Relaxed crystal structures

Y3AgGa3 (C2/m), relaxed in r2SCAN:
{"group": "C2/m", "cell": {"a": 10.759, "b": 4.403, "c": 14.273, "beta": 110.16}, "sites": [["Y", "4i", 0.0372, 0, 0.3811], ["Y", "4i", 0.1038, 0, 0.9243], ["Y", "4i", 0.2376, 0, 0.2242], ["Ag", "4i", 0.2541, 0, 0.6065], ["Ga", "4i", 0.3758, 0, 0.4538], ["Ga", "4i", 0.3912, 0, 0.9249], ["Ga", "4i", 0.4741, 0, 0.7726]]}

Ba2AgGa7 (P-4m2), relaxed in r2SCAN:
{"group": "P-4m2", "cell": {"a": 4.55, "c": 10.907}, "sites": [["Ba", "2g", 0, 0.5, 0.2541], ["Ag", "1a", 0, 0, 0], ["Ga", "1b", 0.5, 0.5, 0], ["Ga", "1c", 0.5, 0.5, 0.5], ["Ga", "1d", 0, 0, 0.5], ["Ga", "2g", 0, 0.5, 0.6284], ["Ga", "2g", 0, 0.5, 0.8713]]}

Ca2AgGa7 (P-4m2), relaxed in r2SCAN:
{"group": "P-4m2", "cell": {"a": 4.254, "c": 10.939}, "sites": [["Ca", "2g", 0, 0.5, 0.2491], ["Ag", "1a", 0, 0, 0], ["Ga", "1b", 0.5, 0.5, 0], ["Ga", "1c", 0.5, 0.5, 0.5], ["Ga", "1d", 0, 0, 0.5], ["Ga", "2g", 0, 0.5, 0.6368], ["Ga", "2g", 0, 0.5, 0.8619]]}

Ca3Ag3Ga8 (Immm), relaxed in r2SCAN:
{"group": "Immm", "cell": {"a": 4.29, "b": 9.872, "c": 12.791}, "sites": [["Ca", "2a", 0, 0, 0], ["Ca", "4i", 0, 0, 0.3043], ["Ag", "2d", 0.5, 0, 0.5], ["Ag", "4h", 0, 0.2004, 0.5], ["Ga", "8l", 0, 0.2771, 0.1407], ["Ga", "8l", 0, 0.37, 0.3371]]}

Ca3Ag2Ga9 (Pmmn), relaxed in r2SCAN:
{"group": "Pmmn", "origin": 1, "cell": {"a": 4.336, "b": 12.865, "c": 9.697}, "sites": [["Ca", "2a", 0, 0, 0.7511], ["Ca", "4e", 0, 0.3013, 0.7494], ["Ag", "2a", 0, 0, 0.2641], ["Ag", "2b", 0, 0.5, 0.946], ["Ga", "2b", 0, 0.5, 0.5574], ["Ga", "4e", 0, 0.1387, 0.0314], ["Ga", "4e", 0, 0.1527, 0.4747], ["Ga", "4e", 0, 0.3355, 0.1146], ["Ga", "4e", 0, 0.3465, 0.3771]]}

Mg2AgGa3 (Pmm2), relaxed in r2SCAN:
{"group": "Pmm2", "cell": {"a": 3.136, "b": 4.56, "c": 7.588}, "sites": [["Mg", "1a", 0, 0, 0], ["Mg", "1b", 0, 0.5, 0.485], ["Ag", "1c", 0.5, 0, 0.3257], ["Ga", "1c", 0.5, 0, 0.6658], ["Ga", "1d", 0.5, 0.5, 0.1554], ["Ga", "1d", 0.5, 0.5, 0.8211]]}

Mg2AgGa3 (Cmcm), relaxed in r2SCAN:
{"group": "Cmcm", "cell": {"a": 5.592, "b": 9.29, "c": 8.394}, "sites": [["Mg", "8f", 0, 0.3285, 0.0642], ["Ag", "4c", 0, 0.8232, 0.25], ["Ga", "4a", 0, 0, 0], ["Ga", "8g", 0.2657, 0.0781, 0.25]]}

Mg4Ag2Ga5 (P2/m), relaxed in r2SCAN:
{"group": "P2/m", "cell": {"a": 7.041, "b": 3.061, "c": 9.317, "beta": 94.35}, "sites": [["Mg", "2m", 0.2203, 0, 0.5557], ["Mg", "2m", 0.328, 0, 0.1071], ["Ag", "2n", 0.4354, 0.5, 0.357], ["Ga", "1b", 0, 0.5, 0], ["Ga", "2n", 0.0572, 0.5, 0.2942], ["Ga", "2n", 0.3071, 0.5, 0.8393]]}
